Relaxed structures from a DFT study of BuSH adsorbed on bare α-MoO3(010)

They can include metastable forms and reference structures, such as a clean host or a free molecule. Learned potentials proposed many of the starting structures, and made any amorphous part.

A slab (C4H10Mo18O54S), relaxed in r2SCAN+rVV10 with the first 27 atoms held:
87
Lattice="11.0355 0 0 0 11.7096 0 0 0 27" pbc="T T F"
O 2.753 3.767 5
O 6.432 3.767 5
O 10.111 3.767 5
O 2.753 7.671 5
O 6.432 7.671 5
O 10.111 7.671 5
O 2.753 11.574 5
O 6.432 11.574 5
O 10.111 11.574 5
Mo 2.754 3.602 6.657
Mo 6.432 3.602 6.657
Mo 10.111 3.602 6.657
Mo 2.754 7.505 6.657
Mo 6.432 7.505 6.657
Mo 10.111 7.505 6.657
Mo 2.754 11.409 6.657
Mo 6.432 11.409 6.657
Mo 10.111 11.409 6.657
O 2.754 1.868 6.876
O 6.432 1.868 6.876
O 10.111 1.868 6.876
O 2.754 5.771 6.876
O 6.432 5.771 6.876
O 10.111 5.771 6.876
O 2.754 9.674 6.876
O 6.432 9.674 6.876
O 10.111 9.674 6.876
O 0.915 3.9 7.192
O 4.592 3.901 7.192
O 8.272 3.901 7.188
O 0.916 7.804 7.192
O 4.594 7.803 7.199
O 8.27 7.807 7.199
O 0.915 11.704 7.195
O 4.594 11.703 7.197
O 8.27 11.7 7.197
O 2.755 3.895 9.029
O 6.43 3.895 9.022
O 10.113 3.893 9.025
O 2.753 7.802 9.031
O 6.432 7.807 9.04
O 10.115 7.799 9.005
O 2.751 11.703 9.034
O 10.111 11.706 9.026
O 6.435 11.698 9.056
O 0.916 2.026 9.339
O 4.596 2.023 9.328
O 8.268 2.03 9.302
O 0.915 5.924 9.332
O 4.593 5.925 9.343
O 8.272 5.917 9.312
O 0.912 9.832 9.361
O 4.59 9.832 9.373
O 8.285 9.834 9.415
Mo 0.911 0.291 9.567
Mo 4.589 0.29 9.579
Mo 8.273 0.301 9.572
Mo 0.915 4.191 9.562
Mo 4.594 4.189 9.562
Mo 8.271 4.187 9.553
Mo 0.912 8.093 9.559
Mo 4.593 8.093 9.575
Mo 8.278 8.088 9.562
O 0.896 0.139 11.229
O 4.551 0.166 11.239
O 8.308 0.21 11.236
O 0.912 4.033 11.222
O 4.598 4.022 11.221
O 8.267 4.031 11.214
O 8.324 7.838 11.21
O 0.891 7.904 11.216
O 4.58 7.909 11.232
H 9.555 9.978 12.486
S 6.596 9.833 12.965
H 1.083 9.904 13.019
H 6.681 8.533 13.291
C 9.365 9.796 13.549
H 9.328 8.709 13.675
H 8.035 11.483 13.787
C 8.026 10.403 13.938
C 0.814 9.74 14.063
H 0.789 8.661 14.232
H 10.556 11.457 14.216
C 10.504 10.376 14.384
H 1.609 10.16 14.681
H 7.811 10.222 14.993
H 10.275 10.24 15.447

A slab (C4H10Mo18O54S), relaxed in r2SCAN+rVV10 with the first 27 atoms held:
87
Lattice="11.0355 0 0 0 11.7096 0 0 0 27" pbc="T T F"
O 2.753 3.767 5
O 6.432 3.767 5
O 10.111 3.767 5
O 2.753 7.671 5
O 6.432 7.671 5
O 10.111 7.671 5
O 2.753 11.574 5
O 6.432 11.574 5
O 10.111 11.574 5
Mo 2.754 3.602 6.657
Mo 6.432 3.602 6.657
Mo 10.111 3.602 6.657
Mo 2.754 7.505 6.657
Mo 6.432 7.505 6.657
Mo 10.111 7.505 6.657
Mo 2.754 11.409 6.657
Mo 6.432 11.409 6.657
Mo 10.111 11.409 6.657
O 2.754 1.868 6.876
O 6.432 1.868 6.876
O 10.111 1.868 6.876
O 2.754 5.771 6.876
O 6.432 5.771 6.876
O 10.111 5.771 6.876
O 2.754 9.674 6.876
O 6.432 9.674 6.876
O 10.111 9.674 6.876
O 4.589 -0.001 7.202
O 0.917 3.897 7.198
O 4.591 3.897 7.195
O 8.272 3.9 7.191
O 0.915 7.802 7.194
O 4.593 7.803 7.193
O 8.271 7.802 7.193
O 0.919 11.708 7.199
O 8.271 11.707 7.182
O 6.435 3.901 9.02
O 10.111 3.902 9.026
O 2.754 7.8 9.03
O 6.433 7.8 9.028
O 10.11 7.799 9.029
O 6.439 11.705 9.005
O 10.102 11.703 8.997
O 2.755 3.894 9.058
O 2.754 11.708 9.068
O 8.272 2.03 9.335
O 0.916 5.928 9.339
O 4.59 5.931 9.331
O 8.271 5.931 9.345
O 0.913 9.828 9.332
O 4.593 9.829 9.333
O 8.271 9.831 9.336
O 0.904 2.029 9.368
O 4.599 2.027 9.37
Mo 0.901 0.289 9.563
Mo 4.603 0.288 9.566
Mo 8.272 0.293 9.552
Mo 0.914 4.194 9.576
Mo 4.601 4.197 9.575
Mo 8.273 4.194 9.562
Mo 0.914 8.095 9.563
Mo 4.593 8.095 9.563
Mo 8.271 8.097 9.565
O 0.8 0.092 11.215
O 4.691 0.094 11.22
O 8.274 0.125 11.211
O 8.272 4.026 11.221
O 0.879 4.052 11.237
O 4.659 4.067 11.234
O 0.913 7.939 11.224
O 4.598 7.939 11.224
O 8.27 7.94 11.224
H 2.824 10.788 12.625
S 2.682 2.039 12.92
H 2.839 8.278 13.241
H 1.387 1.911 13.258
C 2.712 11.031 13.685
H 4.392 0.679 13.754
H 1.634 11.063 13.879
C 3.32 0.687 13.959
C 2.734 8.573 14.286
H 4.431 9.902 14.307
H 1.667 8.582 14.52
C 3.359 9.939 14.531
H 3.205 7.802 14.897
H 3.189 0.97 15.006
H 3.275 10.202 15.591

A slab (C4H10Mo18O54S), relaxed in r2SCAN+rVV10 with the first 27 atoms held:
87
Lattice="11.0355 0 0 0 11.7096 0 0 0 27" pbc="T T F"
O 2.753 3.767 5
O 6.432 3.767 5
O 10.111 3.767 5
O 2.753 7.671 5
O 6.432 7.671 5
O 10.111 7.671 5
O 2.753 11.574 5
O 6.432 11.574 5
O 10.111 11.574 5
Mo 2.754 3.602 6.657
Mo 6.432 3.602 6.657
Mo 10.111 3.602 6.657
Mo 2.754 7.505 6.657
Mo 6.432 7.505 6.657
Mo 10.111 7.505 6.657
Mo 2.754 11.409 6.657
Mo 6.432 11.409 6.657
Mo 10.111 11.409 6.657
O 2.754 1.868 6.876
O 6.432 1.868 6.876
O 10.111 1.868 6.876
O 2.754 5.771 6.876
O 6.432 5.771 6.876
O 10.111 5.771 6.876
O 2.754 9.674 6.876
O 6.432 9.674 6.876
O 10.111 9.674 6.876
O 0.913 0.002 7.2
O 0.914 3.894 7.196
O 4.594 3.9 7.194
O 8.273 3.896 7.197
O 0.915 7.805 7.188
O 4.593 7.803 7.194
O 8.271 7.802 7.193
O 4.593 11.707 7.19
O 8.272 11.707 7.195
O 10.11 0 9.037
O 2.755 3.899 9.019
O 6.432 3.897 9.036
O 10.116 3.893 9.047
O 2.757 7.8 9.024
O 6.432 7.799 9.029
O 10.109 7.8 9.022
O 2.755 11.704 9.016
O 6.427 11.706 9.026
O 4.589 2.028 9.34
O 0.912 5.94 9.293
O 4.594 5.928 9.345
O 8.275 5.923 9.335
O 0.914 9.825 9.316
O 4.593 9.832 9.345
O 8.271 9.828 9.338
O 0.925 2.029 9.408
O 8.269 2.026 9.37
Mo 0.914 0.285 9.565
Mo 4.589 0.292 9.563
Mo 8.266 0.286 9.573
Mo 0.921 4.212 9.558
Mo 4.593 4.192 9.566
Mo 8.273 4.189 9.579
Mo 0.915 8.095 9.552
Mo 4.593 8.096 9.565
Mo 8.272 8.093 9.561
O 0.941 0.045 11.214
O 4.577 0.132 11.223
O 8.236 0.099 11.227
O 4.579 4.027 11.226
O 0.964 4.118 11.224
O 8.254 4.054 11.241
O 0.913 7.931 11.212
O 4.59 7.931 11.224
O 8.276 7.928 11.22
H 1.681 2.164 12.517
H 10.267 3.436 13.009
S 10.383 2.1 13.088
C 1.129 2.066 13.454
H 3.612 3.122 13.725
H 1.314 1.06 13.836
H 1.334 4.114 14.046
C 1.586 3.124 14.442
C 3.091 3.045 14.685
H 3.34 2.059 15.092
H 3.376 5.126 15.217
H 1.042 3.012 15.384
C 3.586 4.135 15.625
H 4.662 4.062 15.787
H 3.095 4.066 16.599
